Relaxed point defects in LuHf2NO4 (Cmcm)

Each is one defect in a periodic cell, named by the atoms that it adds and removes. Nearby atoms may have rearranged, and its site needn't be the most stable one. Unless it was free, the lattice is the bulk crystal's, which may come from another functional.

Al in place of one Hf atom (AlHf19Lu10N10O40, charge +1), loosely relaxed in r2SCAN:
80
Lattice="0 -10.5397 0 0 0 10.8518 -9.9996 -5.2698 0" pbc="T T T"
O -6.004 -12.598 0.617
O -8.001 -7.352 0.634
O -3.994 -7.328 0.616
O -1.997 -2.082 0.634
Hf -7.998 -12.012 0.741
Hf -3.995 -12.006 0.737
O 0.001 -7.371 0.662
Hf -6.002 -6.736 0.737
Hf -1.999 -6.741 0.74
Hf -9.998 -6.778 0.751
O -7.969 -10.07 1.133
O -2.025 -4.799 1.133
O -3.963 -10.066 1.155
O -6.031 -4.795 1.156
O -9.997 -15.375 1.261
N -8.017 -12.795 2.709
Lu -7.949 -8.588 2.686
Lu -3.986 -8.55 2.692
N -5.985 -7.543 2.694
N -1.985 -7.521 2.709
Lu -6.012 -3.278 2.693
Lu -2.049 -3.318 2.686
N -4.013 -2.273 2.694
N 0.001 -2.326 2.707
Lu -0.003 -8.559 2.77
O -3.997 -10.056 4.226
O -5.998 -4.786 4.226
O -8.027 -10.038 4.264
O -1.965 -4.766 4.265
O 0.001 -10.064 4.483
Hf 0.001 -1.515 4.53
Hf -4.006 -11.992 4.649
Hf -5.992 -6.722 4.649
Hf -7.994 -11.99 4.673
Hf -2.003 -6.72 4.674
O -6.007 -12.581 4.779
O 0.001 -7.355 4.805
O -7.998 -7.296 4.754
O -3.991 -7.311 4.778
O -2 -2.024 4.754
Al 0 -8.907 5.911
O -8.058 -13.747 6.028
O -1.94 -8.475 6.028
O -5.995 -8.513 6.064
O -9.998 -8.277 6.08
O -4.003 -3.244 6.063
Hf -7.993 -9.065 6.188
Hf -3.943 -9.094 6.153
Hf -6.055 -3.825 6.153
Hf -2.005 -3.793 6.188
O -8.057 -11.013 6.618
O -3.974 -11.033 6.578
O -6.027 -5.764 6.578
O -1.946 -5.741 6.617
O -0.001 -10.022 7.32
N -6.037 -13.553 8.114
Lu -8.04 -12.633 8.085
Lu -4.016 -12.544 8.113
N 0 -8.669 8.068
N -3.959 -8.283 8.115
N -8.022 -8.231 8.124
Lu -1.957 -7.361 8.084
Lu -5.981 -7.274 8.115
N -1.974 -2.958 8.125
Lu -9.997 -7.159 8.159
O -8.096 -11.071 9.629
O -1.905 -5.8 9.629
O -4.016 -11.045 9.658
O -5.986 -5.774 9.659
O -0.001 -0.519 9.779
Hf -8.005 -9.125 10.042
Hf -1.995 -3.854 10.042
Hf -4.001 -9.107 10.074
Hf -5.999 -3.836 10.073
O -8.019 -13.783 10.199
Hf 0 -9.143 10.221
O -9.999 -8.484 10.151
O -5.999 -8.527 10.17
O -1.979 -8.512 10.199
O -3.999 -3.257 10.17

Al in place of one Hf atom (AlHf19Lu10N10O40, charge +3), loosely relaxed in r2SCAN:
80
Lattice="0 -10.5397 0 0 0 10.8518 -9.9996 -5.2698 0" pbc="T T T"
O -6.026 -12.611 0.603
O -7.989 -7.368 0.629
O -3.97 -7.343 0.604
O -2.01 -2.098 0.626
Hf -7.995 -12.003 0.747
Hf -4.01 -12.004 0.729
O 0 -7.385 0.695
Hf -5.987 -6.731 0.73
Hf -2.001 -6.73 0.748
Hf 0 -1.566 0.749
O -7.957 -10.077 1.148
O -3.928 -10.061 1.138
O -6.065 -4.788 1.136
O -2.045 -4.806 1.146
O -0.001 -10.157 1.306
N -8.009 -12.8 2.708
Lu -7.931 -8.578 2.686
Lu -3.984 -8.558 2.688
N -9.998 -7.627 2.699
N -5.968 -7.527 2.691
N -1.989 -7.528 2.709
Lu -6.012 -3.288 2.688
Lu -2.062 -3.311 2.686
N -4.029 -2.259 2.691
Lu -0.001 -8.536 2.76
O -3.98 -10.047 4.236
O -6.012 -4.776 4.236
O -8.005 -10.027 4.258
O -1.979 -4.756 4.26
O 0 -10.081 4.467
Hf 0 -1.541 4.514
Hf -7.978 -11.963 4.658
Hf -4.014 -11.987 4.651
O 0.001 -7.311 4.748
Hf -5.982 -6.715 4.65
Hf -2.015 -6.691 4.659
O -6.021 -12.584 4.793
O -7.992 -7.299 4.75
O -3.975 -7.314 4.791
O -2.007 -2.028 4.751
Al -9.997 -14.122 5.758
O -8.138 -13.734 6.069
Hf -3.941 -9.09 6.14
O -5.979 -8.509 6.064
O -1.859 -8.464 6.075
O -9.999 -8.274 6.093
Hf -6.06 -3.82 6.15
O -4.019 -3.236 6.064
Hf -7.978 -9.049 6.166
Hf -2.023 -3.779 6.173
O -8.042 -10.996 6.605
O -3.954 -11.019 6.583
O -6.049 -5.754 6.582
O -1.969 -5.728 6.605
O -0.002 -9.877 7.346
N -6.052 -13.52 8.104
Lu -7.974 -12.538 8.089
Lu -4.026 -12.539 8.111
N -8.002 -8.261 8.134
N -3.951 -8.241 8.106
Lu -5.98 -7.273 8.112
Lu -2.026 -7.271 8.088
N -1.997 -2.993 8.133
N -9.984 -14.129 8.151
Lu -0.004 -2.043 8.226
O -8.06 -11.063 9.647
O -1.933 -5.797 9.648
O -4.03 -11.039 9.651
O -5.977 -5.772 9.651
O -9.995 -5.818 9.76
O -8.074 -13.786 10.121
Hf -7.967 -9.123 10.073
Hf -3.993 -9.111 10.071
O -1.925 -8.525 10.112
Hf -2.034 -3.854 10.065
Hf -6.009 -3.839 10.062
O -5.976 -8.526 10.17
O -4.023 -3.257 10.168
O 0.001 -3.255 10.158
Hf 0.001 -9.201 10.373

Al in place of one Hf atom (AlHf19Lu10N10O40, atomic moments summing to 0.7 μB), loosely relaxed in r2SCAN:
80
Lattice="0 -10.5397 0 0 0 10.8518 -9.9996 -5.2698 0" pbc="T T T"
O -9.998 -12.584 0.629
O -6 -12.595 0.633
O -8 -7.32 0.638
O -3.995 -7.325 0.632
O -1.996 -2.051 0.638
Hf -7.998 -11.988 0.759
Hf -3.993 -12.007 0.758
Hf -9.998 -6.733 0.777
Hf -6.003 -6.737 0.757
Hf -1.997 -6.718 0.758
O -3.977 -10.061 1.169
O -0.002 -10.051 1.201
O -8.002 -10.049 1.167
O -6.023 -4.791 1.169
O -1.995 -4.779 1.167
N -8.004 -12.791 2.707
Lu -8.008 -8.536 2.729
Lu -3.991 -8.542 2.711
N -9.996 -7.479 2.737
N -5.997 -7.539 2.71
N -1.996 -7.52 2.708
Lu -6.01 -3.272 2.711
Lu -1.985 -3.266 2.729
N -3.999 -2.271 2.71
Lu -0.001 -8.534 2.753
O -4 -10.069 4.238
O -6 -4.799 4.239
O -9.997 -15.23 4.35
O -8.023 -10.052 4.261
O -1.971 -4.782 4.263
Hf -8.029 -12.006 4.681
Hf -4.007 -12.01 4.67
Hf -5.989 -6.741 4.67
Hf -1.966 -6.739 4.684
Hf -9.998 -6.645 4.726
O -9.997 -12.554 4.789
O -6.014 -12.608 4.79
O -7.997 -7.3 4.793
O -3.984 -7.339 4.787
O -1.999 -2.029 4.793
Al -9.986 -14.408 6.092
O -8.069 -13.814 6.059
O -5.987 -8.513 6.071
O -1.932 -8.538 6.059
O -9.998 -8.443 6.08
O -4.01 -3.246 6.068
Hf -7.996 -9.089 6.185
Hf -3.938 -9.105 6.152
Hf -6.058 -3.836 6.152
Hf -2.001 -3.82 6.184
O -8.005 -11.038 6.615
O -3.991 -11.04 6.595
O -5.999 -5.769 6.595
O -1.993 -5.767 6.617
O -9.993 -5.633 6.631
N -9.996 -13.66 8.062
N -6.017 -13.561 8.129
Lu -7.986 -12.601 8.101
Lu -4.003 -12.553 8.125
N -8.003 -8.271 8.134
N -3.98 -8.291 8.13
Lu -5.995 -7.283 8.124
Lu -2.008 -7.334 8.099
Lu -9.997 -7.212 8.105
N -1.993 -2.998 8.134
O -8.033 -11.052 9.651
O -4.006 -11.039 9.668
O -5.986 -5.769 9.669
O -1.962 -5.782 9.651
O -9.993 -5.744 9.695
Hf -8.011 -9.103 10.07
Hf -3.999 -9.103 10.097
Hf -5.998 -3.833 10.098
Hf -1.987 -3.834 10.07
Hf -9.998 -14.38 10.164
O -8.009 -13.778 10.193
O -9.999 -8.493 10.209
O -5.998 -8.514 10.198
O -1.987 -8.51 10.193
O -3.999 -3.245 10.198

Al in place of one Hf atom (AlHf19Lu10N10O40, charge +2, atomic moments summing to 0.8 μB), loosely relaxed in r2SCAN:
80
Lattice="0 -10.5397 0 0 0 10.8518 -9.9996 -5.2698 0" pbc="T T T"
O -6.015 -12.603 0.608
O -7.994 -7.362 0.627
O -3.983 -7.334 0.608
O -2.004 -2.092 0.627
O -9.999 -12.643 0.692
Hf -7.994 -12.005 0.749
Hf -4.004 -12.003 0.733
Hf -9.998 -6.819 0.747
Hf -5.994 -6.733 0.733
Hf -2.003 -6.735 0.749
O -7.96 -10.071 1.14
O -3.945 -10.061 1.143
O -6.051 -4.791 1.144
O -2.036 -4.802 1.139
O -9.998 -15.408 1.29
N -8.01 -12.795 2.71
Lu -7.94 -8.582 2.685
Lu -3.985 -8.555 2.69
N -5.977 -7.532 2.691
N -1.987 -7.525 2.71
Lu -6.012 -3.284 2.689
Lu -2.059 -3.313 2.686
N -4.021 -2.262 2.691
N 0 -2.342 2.701
Lu -9.998 -13.815 2.769
O -3.989 -10.049 4.233
O -6.005 -4.779 4.232
O -8.016 -10.029 4.261
O -1.977 -4.76 4.262
O 0.001 -10.076 4.472
Hf 0.001 -1.532 4.523
Hf -4.01 -11.988 4.648
Hf -5.987 -6.718 4.648
Hf -7.983 -11.972 4.66
Hf -2.013 -6.703 4.66
O -9.999 -12.599 4.772
O -6.015 -12.581 4.786
O -7.995 -7.298 4.754
O -3.984 -7.312 4.785
O -2.003 -2.027 4.754
Al -9.998 -14.142 5.814
O -8.104 -13.738 6.047
O -1.893 -8.468 6.047
O -5.984 -8.51 6.064
O -4.014 -3.24 6.062
O 0 -3.006 6.091
Hf -7.982 -9.057 6.182
Hf -3.938 -9.09 6.151
Hf -6.061 -3.82 6.15
Hf -2.018 -3.787 6.183
O -8.044 -11.006 6.612
O -3.958 -11.025 6.581
O -6.043 -5.756 6.58
O -1.962 -5.736 6.613
O 0 -9.93 7.33
N -9.998 -14.069 8.097
N -6.051 -13.529 8.108
Lu -8.005 -12.578 8.086
Lu -4.021 -12.542 8.112
N -8.007 -8.253 8.13
N -3.948 -8.26 8.109
Lu -5.976 -7.271 8.112
Lu -1.995 -7.311 8.085
N -1.988 -2.981 8.13
Lu -9.996 -7.262 8.207
O -8.076 -11.07 9.638
O -1.926 -5.801 9.638
O -4.019 -11.041 9.653
O -5.983 -5.77 9.653
O -9.998 -5.802 9.767
Hf -7.978 -9.126 10.052
Hf -3.99 -9.106 10.068
Hf -2.023 -3.857 10.052
Hf -6.01 -3.836 10.067
O -8.056 -13.785 10.161
O -5.982 -8.528 10.169
O -1.942 -8.516 10.162
O -4.016 -3.258 10.17
O 0 -3.238 10.151
Hf 0 -9.177 10.333

Al in place of one Hf atom (AlHf39Lu20N20O80, charge -1), loosely relaxed in r2SCAN:
160
Lattice="-5.9998 5.2698 10.8518 -7.9997 0 -10.8518 -3.9998 -10.5397 10.8518" pbc="T T T"
O -8 0.613 -6.445
O -9.991 -2.017 -6.051
Hf -7.995 -1.347 -6.112
O -7.997 -3.183 -4.775
O -9.922 2.01 -4.798
Hf -9.991 -3.801 -4.659
Al -7.999 1.379 -4.631
O -4.012 -0.492 -4.253
O -9.993 -5.746 -4.246
O -7.996 -0.414 -4.214
N -8.001 2.162 -2.757
N -9.996 -3 -2.708
N -6 -3 -2.709
Lu -7.998 -1.951 -2.73
N -11.981 2.247 -2.715
O -9.998 -5.753 -1.177
O -11.997 -0.485 -1.169
O -8 -0.505 -1.153
O -4.002 -0.492 -1.174
Hf -9.995 -3.814 -0.758
Hf -6.006 -3.812 -0.762
Hf -8.001 1.444 -0.809
Hf -11.99 1.458 -0.761
O -12.002 -3.223 -0.634
O -8 -3.231 -0.626
O -9.996 2.043 -0.635
O -6.005 2.042 -0.64
O -12.002 -7.303 0.632
O -8.001 -7.313 0.635
O -10.003 -2.037 0.65
O -5.997 -2.043 0.65
O -1.995 -2.035 0.644
O -11.999 3.236 0.64
Hf -9.994 3.818 0.748
Hf -10.004 -6.721 0.768
Hf -12.002 -1.437 0.769
Hf -8 -1.444 0.771
Hf -3.999 -1.447 0.766
Hf -13.996 3.843 0.775
O -12.004 -10.028 1.194
O -10.005 -4.778 1.181
O -5.999 -4.781 1.179
O -12.011 0.503 1.19
O -7.997 0.486 1.186
O -4.004 0.492 1.18
Lu -8.011 -8.538 2.712
N -10.002 -7.525 2.712
Lu -14.004 -3.268 2.722
Lu -10.007 -3.272 2.723
Lu -6 -3.273 2.72
Lu -1.973 -3.238 2.731
N -8.002 -2.266 2.724
N -3.993 -2.258 2.718
N -12.006 -2.249 2.72
Lu -12.012 2.034 2.726
Lu -7.995 2.002 2.706
Lu -3.996 2.009 2.714
N -9.997 3.018 2.712
N -13.994 3.091 2.74
Lu -12.002 -8.538 2.767
O -3.998 0.488 4.243
O -14.009 -4.776 4.257
O -10.006 -4.778 4.259
O -6.014 -4.786 4.255
O -12.016 0.506 4.252
O -7.992 0.491 4.251
Hf -13.965 -6.732 4.686
Hf -10.04 -6.733 4.686
Hf -6.022 -6.731 4.674
Hf -12.006 -1.436 4.668
Hf -7.999 -1.448 4.668
Hf -3.995 -1.444 4.67
Hf -9.993 3.821 4.668
O -8.019 -7.33 4.795
O -12.002 -7.228 4.754
O -14.007 -2.031 4.789
O -10.004 -2.029 4.792
O -5.997 -2.045 4.791
O -7.989 3.225 4.791
O -11.999 3.253 4.8
O -10.081 -8.533 6.053
O -6.022 -8.501 6.068
O -12.006 -3.22 6.066
O -8.004 -3.226 6.07
O -3.998 -3.23 6.068
O -9.992 2.04 6.068
O -5.977 2.042 6.072
Hf -8.076 -9.091 6.177
Hf -14.009 -3.824 6.182
Hf -10.005 -3.825 6.183
Hf -6.002 -3.822 6.189
Hf -12.001 1.47 6.19
Hf -7.977 1.454 6.189
Hf -3.926 1.451 6.18
O -14.003 -5.759 6.611
O -10.001 -5.76 6.611
O -6.009 -5.761 6.608
O -12.009 -0.475 6.606
O -7.988 -0.488 6.609
O -3.98 -0.491 6.602
N -8.023 -8.296 8.133
N -4.01 -8.278 8.141
Lu -13.954 -7.317 8.103
Lu -10.049 -7.317 8.102
Lu -6.021 -7.28 8.135
N -14.004 -3.01 8.136
N -10.003 -3.01 8.137
N -5.998 -3.011 8.141
Lu -16.005 -1.996 8.139
Lu -12.004 -1.997 8.136
Lu -8.001 -2.003 8.144
Lu -3.996 -1.996 8.144
N -7.991 2.26 8.143
Lu -9.997 3.271 8.137
Lu -5.981 3.265 8.138
O -13.975 -5.773 9.657
O -10.026 -5.772 9.657
O -6.007 -5.758 9.672
O -12.002 -0.485 9.674
O -8.002 -0.484 9.681
O -5.997 4.788 9.678
Hf -8.013 -9.089 10.085
Hf -4.004 -9.082 10.098
Hf -14.001 -3.833 10.081
Hf -10.005 -3.833 10.083
Hf -6.002 -3.822 10.095
Hf -7.992 1.458 10.098
O -6.009 -8.495 10.21
O -16 -3.229 10.209
O -12.002 -3.229 10.209
O -8.004 -3.228 10.214
O -9.996 2.044 10.217
O -5.993 2.052 10.216
O -11.998 -7.312 11.484
O -8.002 -7.312 11.485
O -10.002 -2.039 11.491
O -6.003 -2.036 11.495
Hf -10.002 -6.722 11.599
Hf -5.998 -6.721 11.619
Hf -12.004 -1.45 11.611
Hf -8.003 -1.439 11.618
O -14.005 -4.781 12.021
O -9.998 -4.779 12.022
O -6.002 -4.777 12.031
O -7.982 0.502 12.042
N -9.996 -7.517 13.564
N -6.001 -7.523 13.564
Lu -10.002 -3.269 13.566
N -12.006 -2.258 13.566
N -8.005 -2.249 13.569
O -14.002 -4.784 15.093
O -9.996 -4.781 15.103
O -7.987 0.504 15.106
Hf -9.983 -6.727 15.525
Hf -8.007 -1.439 15.522
O -7.985 -7.327 15.648
O -10.011 -2.038 15.642
O -8.01 -3.218 16.919
Hf -10.02 -3.817 17.04
O -9.997 -5.757 17.46
